Relaxed structures from a DFT study of In on As's site near the interface of Al2O3 on In-terminated InAs(001)

They can include metastable forms and reference structures, such as a clean host or a free molecule. Learned potentials proposed many of the starting structures, and made any amorphous part.

A periodic cell (Al62As39H2In49O104), relaxed in HSE06:
256
Lattice="12.2171 0 0 0 12.2171 0 -0.1269 -0.2775 28.9809" pbc="T T T"
In 3.295 5.466 0.019
In 2.683 0.179 0.308
In 6.303 8.787 0.514
In 11.943 9.005 0.541
In 8.935 6.148 0.585
In 6.145 3.035 0.653
In 9.291 11.788 0.654
As 1.366 4.237 1.443
As 4.433 7.355 1.636
As 1.437 10.604 1.784
As 10.718 1.367 1.891
As 4.371 1.509 1.854
As 7.402 10.628 1.986
As 10.593 7.438 2.116
As 7.532 4.616 2.151
In 2.979 8.99 3.206
In 2.807 3.025 3.318
In 0.039 5.82 3.266
In 9.125 2.941 3.381
In 9.014 9.068 3.444
In 0.005 12.108 3.439
In 5.862 12.169 3.423
In 5.873 6.083 3.49
As 1.463 7.486 4.785
As 7.506 1.431 4.861
As 10.669 4.435 4.897
As 4.337 4.489 4.89
As 4.404 10.528 4.867
As 10.581 10.629 4.881
As 1.435 1.468 4.956
As 7.467 7.576 4.954
In 5.911 2.942 6.34
In 12.121 9.042 6.303
In 9.055 5.988 6.353
In 2.934 12.097 6.42
In 9.034 12.133 6.419
In 12.086 2.928 6.511
In 2.901 6.033 6.455
In 5.967 9.095 6.464
As 7.432 4.476 7.813
As 10.575 7.567 7.833
As 4.445 1.419 7.947
As 1.373 10.582 7.906
As 10.483 1.451 7.998
As 1.371 4.526 7.984
As 4.448 7.552 7.97
As 7.491 10.632 7.967
In 5.959 5.943 9.431
In 9.044 9.043 9.399
In 12.059 12.116 9.439
In 5.96 -0.084 9.516
In 2.885 2.954 9.459
In 8.879 3.036 9.466
In 12.044 6.114 9.469
In 2.973 9.155 9.452
As 7.524 7.467 10.918
As 1.478 7.577 10.886
As 1.298 1.479 11.004
As 7.456 1.453 11.031
As 4.462 4.408 11.008
As 4.451 10.632 11.047
As 10.551 10.559 10.958
In 10.545 4.487 11.07
In 2.886 5.981 12.419
In 12.146 9.021 12.392
In 9.039 -0.09 12.451
In 2.886 0.002 12.483
In 5.979 8.972 12.492
In 5.917 2.885 12.633
In 11.983 2.865 12.752
In 8.476 6.474 13.196
As 7.46 10.642 13.941
As 1.317 10.678 13.936
As 1.508 4.371 14.032
As 10.811 7.441 14.006
As 4.323 7.508 13.979
As 10.598 1.163 14.245
As 4.401 1.33 14.21
H 7.576 7.657 14.181
As 7.275 4.429 14.326
In 9.366 9.355 15.133
In 8.746 2.558 15.388
In 2.924 9.309 15.399
In 3.213 3.207 15.591
In 0.119 5.874 15.589
In 5.877 11.896 15.707
In 5.631 6.044 15.789
In 12.025 11.774 15.795
O 7.201 1.306 16.053
O 4.72 10.07 16.16
O 11.114 9.937 16.282
O 4.038 4.841 16.612
O 6.737 7.78 16.59
O 10.991 5.172 16.863
O 1.577 6.686 16.96
Al 5.314 8.715 17.127
O 8.484 9.866 17.25
O 1.264 0.009 17.261
O 4.272 7.338 17.301
O 2.409 2.539 17.408
O 9.009 2.64 17.428
O 9.691 7.732 17.465
O 1.876 9.534 17.461
Al 3.153 6.009 17.684
Al 7.98 8.214 17.723
Al 7.275 1.313 17.809
O 11.521 1.669 17.808
Al 9.796 5.963 17.756
Al 10.745 9.19 17.819
O 6.046 0.023 17.945
O 8.189 5.289 17.853
Al 0.987 1.596 18.017
Al 1.367 8.004 18.108
Al 1.927 11.057 18.391
O 8.692 0.466 18.5
Al 8.265 3.733 18.575
O 5.845 9.559 18.556
Al 8.755 10.975 18.574
Al 10.04 1.738 18.724
O 6.775 2.756 18.756
O 11.999 8.381 18.836
O 10.501 10.645 18.823
O 3.49 11.372 18.93
Al 2.966 3.087 19.004
O 2.638 4.818 19.029
Al 5.162 11.146 18.968
O 2.486 7.327 19.281
O 7.557 7.67 19.332
O 5.546 5.1 19.461
O 10.071 5.961 19.499
O 1.64 2.081 19.678
O 9.275 3.041 19.87
Al 6.386 6.477 19.947
O 8.093 10.159 19.936
O 0.841 11.503 19.874
O 4.285 2.598 20.084
Al 5.836 3.512 20.058
Al 6.594 9.136 20.231
Al 11.254 11.499 20.174
O 10.666 0.922 20.322
O 0.27 6.148 20.326
O 5.3 7.814 20.392
O 11.605 3.377 20.477
Al 11.158 5.015 20.509
Al 1.967 5.655 20.474
Al 11.647 7.777 20.52
Al 3.587 7.89 20.535
O 5.581 10.726 20.743
Al 9.109 6.591 20.896
O 9.915 8.148 20.966
Al 0.87 2.795 21.11
O 3.001 9.4 21.209
O 7.501 6.053 21.265
Al 1.577 -0.054 21.411
Al 10.14 2.375 21.382
Al 8.966 9.718 21.439
O 3.125 6.503 21.508
O 10.627 10.533 21.527
O 3.333 0.066 21.597
O 5.973 1.058 21.645
Al 4.276 1.612 21.632
O 6.733 3.559 21.581
O 1.742 4.231 21.644
O 10.164 5.486 21.874
O 0.314 8.29 21.889
O 7.392 8.791 21.943
Al 4.106 10.629 21.907
O 0.866 1.382 22.147
O 8.301 11.154 22.333
Al 6.63 11.725 22.256
O 8.807 1.657 22.353
Al 1.661 9.327 22.449
O 0.862 10.933 22.437
Al 7.112 2.154 22.611
Al 7.103 5.11 22.723
O 3.87 2.668 22.911
O 11.032 2.961 22.93
O 5.3 5.138 22.998
Al 4.061 6.392 22.976
Al 11.448 10.763 23.093
O 4.854 7.899 23.179
O 5.38 10.917 23.151
Al 1.548 4.612 23.428
Al 6.562 8.132 23.38
Al 9.007 0.177 23.451
O 10.872 0.202 23.514
O 8.484 4.317 23.522
O 0.161 5.63 23.452
Al 10.484 4.962 23.601
O 3.031 10.398 23.565
Al 12.099 1.689 23.676
O 7.185 0.558 23.785
Al 0.034 7.451 23.82
O 1.776 8.246 23.79
Al 4.809 3.694 23.913
O 7.252 6.593 23.946
O 2.907 5.602 24.09
O 6.37 2.824 24.175
O 11.5 9.367 24.153
O 1.115 3.148 24.301
O 10.478 6.735 24.284
Al 4.275 11.308 24.422
O 4.498 0.676 25.034
O 6.587 9.049 24.963
Al 2.617 9.2 25.036
O 8.942 11.311 24.951
Al 8.356 3.619 25.131
O 0.606 0.924 25.261
Al 6.512 1.262 25.33
O 10.089 4.154 25.335
O 4.497 4.411 25.546
Al 7.494 10.444 25.531
Al 7.25 6.359 25.726
O 0.423 7.58 25.679
Al 3.61 6.008 25.776
O 3.493 7.826 25.773
O 4.222 10.166 25.754
O 8.196 2.001 25.896
Al 1.336 2.465 25.904
Al 11.964 9.277 25.891
Al 10.385 6.872 26.012
O 1.414 10.194 25.972
Al 5.147 8.455 26.092
O 7.241 4.601 26.161
O 6.455 11.712 26.203
O 5.62 6.756 26.298
O 11.368 10.917 26.435
Al 0.656 11.795 26.427
O 8.668 7.072 26.469
Al 4.118 1.336 26.628
Al 9.685 11.165 26.569
O 5.66 2.181 26.709
O 2.771 2.3 26.777
Al 5.663 3.959 26.767
Al 10.939 4.049 26.859
O 10.671 8.422 26.861
O 8.41 9.955 26.938
O 0.229 3.172 27.043
O 11.437 5.737 27.007
O 2.392 5.713 27.069
Al 0.808 6.628 27.126
Al 5.128 10.941 27.1
Al 8.731 1.804 27.618
O 9.449 0.198 27.726
O 5.524 9.336 27.668
O 4.065 -0.079 27.75
Al 9.083 8.556 27.75
O 10.099 2.886 27.898
O 0.937 0.363 28.009
H 9.227 5.069 28.121
O 5.021 4.25 28.385
O 0.928 7.6 28.52
O 7.545 1.724 28.845
In 11.967 2.089 28.829
O 7.98 7.719 28.903
O 10.025 9.706 28.952

A periodic cell (Al124As79H4In97O208, charge -1, net moment 1 μB), relaxed in HSE06:
512
Lattice="12.2171 12.2171 0 -12.2171 12.2171 0 -0.1269 -0.2775 28.9809" pbc="T T T"
In 3.311 5.469 0.016
In 3.286 17.693 0.018
In -9.531 12.378 0.309
In 2.686 12.397 0.313
In -5.882 8.74 0.473
In 6.301 8.807 0.518
In -0.252 9.001 0.472
In -3.229 6.139 0.555
In 9.285 11.808 0.63
In 6.153 15.227 0.591
In -3.302 18.364 0.58
In -0.285 21.237 0.556
In -2.927 11.79 0.658
In -6.077 15.246 0.661
As 1.414 4.204 1.439
As 1.406 16.43 1.458
As 4.463 7.34 1.647
As 4.472 19.551 1.637
As 1.46 10.576 1.764
As 4.401 13.716 1.844
As 1.468 22.793 1.79
As -1.468 13.557 1.898
As 10.759 13.553 1.887
As -7.824 13.692 1.859
As -4.793 10.585 1.983
As 7.429 10.63 1.991
As -1.558 7.418 2.08
As 7.57 16.797 2.088
As -1.612 19.628 2.105
As -4.676 16.812 2.164
In 0.093 5.798 3.239
In 3.007 8.976 3.204
In 3.028 21.185 3.207
In 2.856 3.007 3.324
In 9.168 15.146 3.346
In 2.875 15.232 3.335
In 0.074 18.025 3.254
In -3.148 9.036 3.409
In 9.044 9.055 3.432
In -6.303 12.145 3.419
In 0.039 12.062 3.437
In 5.9 12.176 3.426
In -3.055 15.141 3.37
In 0.04 24.292 3.442
In 5.902 6.074 3.506
In 5.947 18.269 3.459
As 1.507 7.446 4.788
As 1.52 19.666 4.78
As -1.497 4.412 4.871
As 4.384 4.465 4.912
As -4.684 7.544 4.941
As -7.751 10.497 4.863
As 4.456 10.507 4.852
As -1.579 10.557 4.896
As -10.723 13.644 4.943
As -4.655 13.624 4.865
As 1.493 13.641 4.929
As 7.573 13.637 4.856
As -1.502 16.63 4.883
As 4.454 16.674 4.896
As -1.586 22.801 4.887
As 7.508 7.564 4.955
In -3.101 5.954 6.344
In -0.052 8.96 6.349
In -3.094 18.204 6.337
In -0.05 21.2 6.317
In -9.218 12.06 6.416
In -3.125 12.085 6.407
In 2.995 12.066 6.411
In 9.074 12.089 6.408
In -6.228 15.149 6.357
In 6.031 15.147 6.39
In 3.005 18.228 6.432
In -0.076 2.892 6.466
In 2.945 6.011 6.475
In -6.175 9.072 6.458
In 6.016 9.086 6.466
In -0.049 15.126 6.467
As -4.713 16.718 7.836
As -1.598 7.464 7.909
As 1.431 10.54 7.886
As -7.685 13.591 7.932
As 4.538 13.59 7.924
As 1.507 16.669 7.916
As 7.576 16.672 7.899
As -1.573 19.716 7.863
As 1.449 22.742 7.887
As 1.432 4.438 7.977
As 4.518 7.516 7.962
As -4.652 10.597 7.979
As 7.562 10.59 7.975
As -1.622 13.617 7.952
As 10.587 13.602 7.958
As 4.55 19.731 7.963
In -3.123 9.004 9.444
In -9.187 9.081 9.442
In 3.01 9.093 9.426
In -0.074 12.071 9.445
In -3.282 15.14 9.355
In 2.984 15.108 9.448
In -0.13 18.101 9.406
In -3.119 21.199 9.427
In -0.09 24.251 9.423
In -0.138 5.919 9.492
In -6.169 12.12 9.536
In 6.048 12.116 9.518
In -9.234 15.11 9.456
In 9.058 15.146 9.466
In -6.175 18.192 9.493
In 6.056 18.16 9.483
As 1.494 7.479 10.842
As 1.5 19.679 10.798
As 1.415 1.369 10.965
As -4.628 7.472 11.001
As 7.543 7.52 11.004
As -1.595 10.544 10.953
As -7.728 10.614 11.028
As 4.484 10.612 11.011
As 1.467 13.568 10.984
As 7.56 13.668 11.047
As -7.69 16.594 10.99
As 4.536 16.587 10.987
As -1.599 22.74 10.951
As -1.649 4.385 11.071
As -4.666 13.678 11.066
In -1.642 16.612 11.145
In 0.006 21.153 12.333
In 2.954 5.952 12.397
In 0.032 9.008 12.355
In 2.93 18.15 12.381
In -6.191 9.012 12.484
In 5.999 9.035 12.475
In -3.083 12.103 12.494
In 9.11 12.078 12.474
In -0.118 2.805 12.571
In -3.122 5.978 12.606
In -9.266 12.162 12.559
In 2.992 12.164 12.556
In -0.099 14.947 12.621
In 6.012 15.127 12.648
In -3.301 18.154 12.635
In -6.223 15.14 12.669
As -1.387 7.492 13.883
As 4.385 7.509 13.906
As -4.718 10.648 13.929
As 7.496 10.64 13.937
As -1.434 19.664 13.865
As 4.379 19.718 13.881
As 1.407 22.739 13.943
As 1.427 4.434 13.974
As 1.421 10.568 13.971
As 1.475 16.611 13.991
As 10.659 13.429 14.19
As -7.784 13.601 14.221
As 4.47 13.603 14.225
As 7.468 16.745 14.202
As -1.54 13.38 14.255
As -4.845 16.74 14.293
In -2.988 21.353 15.147
In -2.998 9.141 15.152
In -3.447 14.782 15.369
In 8.774 14.794 15.388
In 3.151 3.279 15.546
In -0.011 5.95 15.537
In -9.269 9.131 15.508
In 2.946 9.139 15.509
In 0.007 18.147 15.507
In 3.208 15.515 15.554
In 5.714 18.235 15.607
In 5.655 6.001 15.67
H -3.947 7.696 15.661
In -0.214 11.615 15.74
In -6.329 11.878 15.7
In 5.902 11.874 15.71
H -3.971 19.931 15.679
In -0.183 23.855 15.696
O -5.017 13.526 16.009
O 7.21 13.538 16.022
O -7.479 10.087 16.113
O 4.736 10.085 16.128
O -1.211 9.845 16.272
O -1.223 22.122 16.269
O 3.947 5.007 16.532
O 4.038 17.24 16.533
O -1.33 5.135 16.773
O -1.315 17.366 16.765
O -5.828 7.549 16.894
O 6.371 7.54 16.93
O 1.364 6.716 17.003
O 1.392 18.926 16.98
O 3.76 7.697 17.133
O 3.769 19.928 17.124
Al -7.05 8.76 17.201
Al 5.152 8.758 17.219
O -11.062 12.284 17.231
O 1.161 12.284 17.232
O -3.897 9.799 17.271
O 8.296 9.814 17.266
O 2.373 2.601 17.364
O 2.404 14.814 17.356
O -3.291 14.867 17.419
O 8.928 14.871 17.437
O 1.744 9.631 17.491
O 1.739 21.842 17.475
Al 2.997 6.107 17.605
O -2.487 7.709 17.631
Al -4.269 8.063 17.582
Al 7.949 8.074 17.568
Al 3.032 18.324 17.579
O -2.479 19.949 17.614
O -0.757 1.81 17.828
Al -2.421 5.941 17.782
Al -4.955 13.562 17.773
Al 7.266 13.563 17.787
O -0.748 14.036 17.822
Al -2.412 18.175 17.76
O -4.058 5.321 17.868
Al -1.501 9.175 17.864
O -6.205 12.279 17.933
O 6.016 12.279 17.938
Al 0.93 13.898 17.935
O -4.05 17.55 17.856
Al -1.481 21.409 17.854
Al 0.919 1.672 17.962
Al 1.324 8.08 18.136
Al 1.333 20.285 18.121
Al -10.371 11.139 18.38
Al 1.851 11.149 18.388
Al -3.55 10.948 18.532
Al 8.665 10.947 18.533
O -3.555 12.67 18.45
O 8.664 12.671 18.462
Al -4.002 3.761 18.595
O -6.525 9.615 18.601
O 5.675 9.618 18.619
Al -4.002 15.982 18.568
Al -2.234 13.97 18.712
Al 9.983 13.967 18.73
O -5.494 14.996 18.734
O -1.789 10.658 18.802
O 10.424 10.655 18.811
O 6.729 14.987 18.763
O -0.229 8.448 18.921
O -8.8 11.475 18.908
O 3.417 11.491 18.922
O -0.216 20.669 18.911
Al 2.926 3.136 18.976
O 2.596 4.871 18.979
Al -7.126 11.228 18.98
Al 5.091 11.237 18.991
Al 2.937 15.351 18.972
O 2.612 17.087 18.952
O 2.428 7.354 19.31
O -4.679 7.714 19.303
O 7.553 7.721 19.302
O 2.433 19.564 19.3
O -6.695 17.339 19.432
O -2.175 5.89 19.525
O 5.535 17.337 19.458
O -2.17 18.127 19.501
O 1.596 2.13 19.628
O 1.596 14.345 19.605
O -2.993 3.043 19.878
Al -5.828 6.502 19.912
Al 6.385 6.505 19.877
O -11.441 11.536 19.876
O 0.776 11.539 19.877
O -3.013 15.255 19.86
O -4.189 10.22 19.956
O 8.022 10.229 19.959
Al -6.421 15.753 20.043
O -7.985 14.853 20.081
O 4.231 14.863 20.096
Al 5.802 15.753 20.068
Al -5.655 9.153 20.184
Al 6.563 9.158 20.189
Al -1.034 11.514 20.151
Al 11.185 11.511 20.157
O -1.609 13.155 20.311
O 10.614 13.152 20.323
O 0.239 18.4 20.349
O 0.241 6.176 20.361
O -6.95 7.815 20.358
O 5.271 7.813 20.362
Al 1.946 17.916 20.415
O -0.655 3.388 20.526
Al 1.947 5.694 20.45
Al 3.563 7.916 20.544
O -0.68 15.615 20.499
Al 3.561 20.123 20.542
Al -1.068 5.031 20.566
Al -0.592 7.81 20.563
Al -1.078 17.264 20.555
Al -0.585 20.038 20.561
O -6.682 10.784 20.753
O 5.535 10.802 20.765
Al -3.143 18.837 20.844
Al -3.127 6.596 20.89
O -2.331 8.155 20.976
Al 0.827 15.019 21.036
O -2.328 20.386 20.965
Al 0.856 2.808 21.083
O -9.245 9.414 21.224
O 2.981 9.428 21.232
O -4.747 18.286 21.225
O -4.739 6.076 21.264
Al -2.109 2.391 21.386
Al -3.3 9.731 21.427
Al 8.918 9.742 21.427
Al -10.687 12.163 21.409
Al 1.528 12.18 21.404
Al -2.131 14.612 21.365
O 3.102 6.522 21.51
O -1.625 10.54 21.518
O 10.594 10.543 21.527
O 3.099 18.722 21.497
O 1.737 4.242 21.616
O -8.93 12.302 21.608
O 3.284 12.325 21.617
O -6.29 13.292 21.648
Al -7.985 13.853 21.629
Al 4.226 13.877 21.649
O -5.526 15.79 21.573
O 6.7 15.805 21.595
O 1.705 16.452 21.569
O 5.923 13.319 21.673
O -2.075 5.515 21.911
O -4.87 8.807 21.929
O 7.349 8.814 21.929
Al -8.142 10.652 21.909
Al 4.076 10.677 21.922
O -2.107 17.745 21.883
O 0.284 8.291 21.953
O 0.29 20.506 21.958
O 0.837 1.399 22.128
O 0.815 13.63 22.108
Al -5.628 11.724 22.231
Al 6.593 11.75 22.237
O -3.95 11.159 22.35
O -3.456 13.888 22.345
O 0.834 10.949 22.442
O 8.265 11.171 22.351
O 8.774 13.894 22.356
Al 1.64 9.353 22.473
Al 1.657 21.551 22.501
O 0.841 23.151 22.45
Al -5.149 14.38 22.6
Al 7.081 14.402 22.627
Al -5.129 5.143 22.734
Al -5.132 17.354 22.688
O -8.365 14.906 22.923
O 3.82 14.933 22.936
O -1.257 15.201 22.94
O -1.225 2.971 22.963
Al 4.051 6.409 22.966
O -6.927 17.375 22.998
O 5.281 17.39 23.008
Al 4.03 18.625 22.966
Al -0.805 10.781 23.084
Al -0.796 22.98 23.09
O -7.388 7.911 23.164
O 4.827 7.923 23.187
O -6.867 10.923 23.155
O 5.358 10.95 23.168
Al 1.486 16.804 23.345
Al 1.563 4.611 23.414
O 0.174 5.627 23.446
Al -5.679 8.149 23.376
Al 6.537 8.162 23.371
Al -3.247 12.413 23.441
Al 8.979 12.416 23.448
O 0.117 17.839 23.421
O -3.757 4.33 23.536
O -1.377 12.442 23.496
O 10.852 12.426 23.511
O -3.767 16.56 23.515
Al -1.726 4.971 23.617
O -9.213 10.384 23.585
O 3.008 10.446 23.59
Al -0.165 13.929 23.648
Al -1.792 17.177 23.59
Al -0.139 1.695 23.666
Al 0.037 7.454 23.798
O 1.77 8.28 23.817
O -5.069 12.785 23.781
O 7.162 12.809 23.797
Al 0.011 19.657 23.808
O 1.796 20.431 23.819
Al -7.414 15.933 23.913
Al 4.782 15.957 23.922
O -4.987 18.84 23.93
O -4.97 6.624 23.971
O 2.834 17.78 24.032
O 2.911 5.619 24.094
O -0.737 9.407 24.174
O -5.854 15.056 24.183
O 6.325 15.073 24.19
O -0.72 21.587 24.163
O 1.113 3.147 24.289
O -1.709 6.748 24.294
O 1.063 15.367 24.265
O -1.762 18.949 24.293
Al -7.96 11.281 24.435
Al 4.264 11.356 24.435
O 8.932 11.33 24.95
O -5.637 9.077 24.952
O 6.568 9.078 24.968
Al 2.623 9.243 25.042
O -3.289 11.352 24.954
O -7.746 12.869 25.047
Al -3.85 3.646 25.145
O 4.506 12.937 25.055
Al -3.915 15.836 25.112
Al 2.653 21.37 25.064
O 0.588 13.15 25.244
O 0.613 0.908 25.251
Al -5.721 13.472 25.33
Al 6.491 13.525 25.335
O -2.182 16.373 25.34
O -2.121 4.174 25.352
O 4.495 4.417 25.548
Al -4.72 10.455 25.526
Al 7.482 10.476 25.534
O 4.49 16.75 25.555
O 0.391 7.572 25.679
Al 3.367 18.159 25.719
Al -5.002 18.585 25.703
O 0.415 19.769 25.685
Al 3.654 6.043 25.773
Al -4.86 6.412 25.764
O 3.477 7.868 25.792
O -8.007 10.124 25.767
O 4.215 10.211 25.768
O 3.575 19.948 25.766
Al 1.331 2.458 25.887
Al -0.238 9.311 25.89
O -4.046 14.225 25.905
O 8.185 14.243 25.901
Al 1.301 14.697 25.871
Al -0.251 21.473 25.891
Al -1.699 6.91 26.026
O 1.414 10.214 25.992
Al -1.893 19.083 26.009
O 1.428 22.369 25.991
Al 5.133 8.494 26.093
O -4.945 4.636 26.17
Al -7.004 8.419 26.15
O -5.771 11.711 26.208
O 6.455 11.749 26.224
O -5.005 16.832 26.154
O 5.578 6.773 26.269
O -0.85 10.95 26.44
Al -11.545 11.771 26.413
Al 0.654 11.822 26.422
O -0.838 23.118 26.43
O -6.334 6.873 26.541
O -3.416 7.093 26.484
Al 9.698 11.169 26.55
O -3.6 19.31 26.466
Al -2.533 11.192 26.558
Al -8.12 13.552 26.626
Al 4.11 13.618 26.635
O -6.575 14.39 26.708
O 5.645 14.483 26.719
O 2.755 14.581 26.723
O -9.458 14.528 26.777
Al -6.567 16.165 26.767
Al 5.67 16.284 26.767
Al -1.274 4.059 26.877
O -1.459 8.451 26.938
O -3.776 9.946 26.915
O 8.409 9.975 26.937
Al -1.326 16.256 26.854
O -1.562 20.626 26.857
O 0.217 3.144 27.034
O -0.712 5.727 27.029
O 0.191 15.389 27.022
O -0.862 17.951 27.033
O 2.438 5.722 27.065
Al 0.865 6.632 27.122
Al -7.104 10.947 27.096
Al 5.124 10.984 27.11
O 2.265 17.885 27.071
Al 0.713 18.832 27.156
Al -3.505 14.024 27.622
Al 8.74 14.018 27.607
Al -3.091 8.559 27.746
O -6.7 9.376 27.706
O 5.515 9.37 27.677
O -8.173 12.139 27.746
O -2.779 12.422 27.733
O 9.491 12.425 27.706
O 4.063 12.194 27.752
Al -3.145 20.788 27.75
O -2.119 2.889 27.914
O -2.138 15.105 27.924
O -11.269 12.554 28.001
O 0.955 12.606 28.003
H -2.941 5.07 28.086
H -3.094 17.271 28.104
O -7.185 16.463 28.392
O 5.01 16.496 28.394
O 1.003 7.594 28.523
O 0.898 19.807 28.538
In -0.247 2.055 28.805
O 7.558 13.873 28.84
In -0.252 14.311 28.823
O -4.176 7.72 28.916
O -4.683 13.93 28.854
O -4.237 19.952 28.915
O -2.181 9.72 28.975
O -2.192 21.931 28.95
